Relaxed crystal structures

Ca2Ga2Se2S3 (P-3m1), relaxed in r2SCAN:
{"group": "P-3m1", "cell": {"a": 3.951, "c": 16.419}, "sites": [["Ca", "2d", "1/3", "2/3", 0.1018], ["Ga", "2d", "1/3", "2/3", 0.6713], ["Se", "2d", "1/3", "2/3", 0.3927], ["S", "1a", 0, 0, 0], ["S", "2d", "1/3", "2/3", 0.8042]]}

Ca2Ga2Se2S3 (Pbca), relaxed in r2SCAN:
{"group": "Pbca", "cell": {"a": 13.389, "b": 11.156, "c": 11.938}, "sites": [["Ca", "8c", 0.1935, 0.7567, 0.1605], ["Ca", "8c", 0.1769, 0.0896, 0.4052], ["Ga", "8c", 0.0419, 0.1694, 0.0943], ["Ga", "8c", 0.1107, 0.1003, 0.8182], ["Se", "8c", 0.1699, 0.0424, 0.1606], ["Se", "8c", 0.2687, 0.1646, 0.8938], ["S", "8c", 0.0998, 0.3612, 0.1303], ["S", "8c", 0.0076, 0.2267, 0.91], ["S", "8c", 0.1068, 0.8998, 0.8352]]}

Ca2Ga2Se2S3 (P-3m1), relaxed in r2SCAN:
{"group": "P-3m1", "cell": {"a": 3.9, "c": 16.473}, "sites": [["Ca", "2d", "1/3", "2/3", 0.102], ["Ga", "2d", "1/3", "2/3", 0.655], ["S", "2d", "1/3", "2/3", 0.4], ["S", "1a", 0, 0, 0], ["Se", "2d", "1/3", "2/3", 0.7944]]}
